Relaxed surfaces of Nd2NiRhC4 (Pmm2)

Miller indices refer to the conventional cell with roughly a = 3.8 Å, b = 4.6 Å, c = 6.3 Å. A slab's termination, or an adsorbate's site, needn't be the most stable one. Unless it was free, the lattice is the bulk crystal's, which may come from another functional.

A (111) slab (12 C, 6 Nd, 3 Ni and 3 Rh atoms), relaxed in RPBE with the first 14 atoms held:
24
Lattice="6.0188 0 0 2.4187 7.0731 0 0 0 22.148" pbc="T T F"
Rh 1.637 2.75 6.681
Ni 5.938 6.316 6.705
C 6.525 4.425 6.848
Nd 4.69 2.109 6.928
Nd 2.95 5.666 6.94
C 2.329 0.665 7.009
C 5.393 4.662 7.582
C 1.238 1.036 7.76
Ni 5.991 0.517 9.192
Rh 4.191 4.024 9.205
Nd 1.181 3.334 9.522
Nd 5.4 6.895 9.511
C 2.91 5.662 9.608
C 4.725 1.983 9.66
C 7.931 6.04 10.424
C 3.693 2.364 10.496
Ni 2.364 1.729 11.797
Rh 6.649 5.276 11.857
Nd 5.41 1.042 12.209
Nd 3.645 4.553 12.199
C 5.289 6.825 12.241
C 1.105 3.182 12.263
C 1.674 0.084 12.687
C 5.917 3.519 12.745

A (111) slab with C added as an adsorbate (13 C, 6 Nd, 3 Ni and 3 Rh atoms), relaxed in RPBE with the first 10 atoms held:
25
Lattice="6.0188 0 0 2.4187 7.0731 0 0 0 22.148" pbc="T T F"
C 5.898 3.508 6.906
C 1.653 0.076 6.973
C 7.101 3.17 7.394
C 5.268 6.815 7.417
Nd 5.389 1.034 7.453
Nd 3.626 4.548 7.459
Rh 6.626 5.263 7.807
Ni 2.341 1.719 7.87
C 3.657 2.349 9.192
C 7.89 6.017 9.266
C 4.693 1.964 10.008
C 2.872 5.624 10.076
Nd 5.364 6.885 10.138
Nd 1.195 3.328 10.158
Ni 5.927 0.499 10.419
Rh 4.184 4.016 10.465
C 1.08 1.034 11.826
C 5.445 4.794 12.045
C 2.099 0.898 12.719
Nd 4.98 2.234 12.767
C 6.559 4.484 12.759
Nd 2.971 5.64 12.775
Ni 5.982 6.412 13.041
Rh 1.814 2.996 13.168
C 3.008 1.061 13.729

A (111) slab with C added as an adsorbate (13 C, 6 Nd, 3 Ni and 3 Rh atoms), relaxed in RPBE with the first 14 atoms held:
25
Lattice="6.0188 0 0 2.4187 7.0731 0 0 0 22.148" pbc="T T F"
Rh 1.637 2.75 6.681
Ni 5.938 6.316 6.705
C 6.525 4.425 6.848
Nd 4.69 2.109 6.928
Nd 2.95 5.666 6.94
C 2.329 0.665 7.009
C 5.393 4.662 7.582
C 1.238 1.036 7.76
Ni 5.991 0.517 9.192
Rh 4.191 4.024 9.205
Nd 1.181 3.334 9.522
Nd 5.4 6.895 9.511
C 2.91 5.662 9.608
C 4.725 1.983 9.66
C 7.867 6.013 10.368
C 3.734 2.395 10.511
Ni 2.464 1.717 11.784
Rh 6.657 5.287 11.887
Nd 5.45 1.135 12.235
C 1.386 3.279 12.233
C 5.348 6.869 12.212
Nd 3.571 4.622 12.269
C 1.709 0.103 12.633
C 6.352 3.458 13.094
C 5.237 3.577 13.752

A (111) slab (12 C, 6 Nd, 3 Ni and 3 Rh atoms), relaxed in RPBE with the first 10 atoms held:
24
Lattice="6.0188 0 0 2.4187 7.0731 0 0 0 22.148" pbc="T T F"
C 5.898 3.508 6.906
C 1.653 0.076 6.973
C 7.101 3.17 7.394
C 5.268 6.815 7.417
Nd 5.389 1.034 7.453
Nd 3.626 4.548 7.459
Rh 6.626 5.263 7.807
Ni 2.341 1.719 7.87
C 3.657 2.349 9.192
C 7.89 6.017 9.266
C 4.672 1.943 10.037
Nd 7.132 3.351 10.12
C 2.861 5.625 10.085
Nd 5.364 6.881 10.116
Ni 5.958 0.516 10.501
Rh 4.12 3.99 10.51
C 1.209 1.014 11.911
C 5.343 4.635 12.106
C 2.311 0.65 12.644
Nd 2.922 5.66 12.749
Nd 4.661 2.081 12.761
C 6.499 4.411 12.807
Rh 1.619 2.744 12.948
Ni 5.919 6.299 12.94
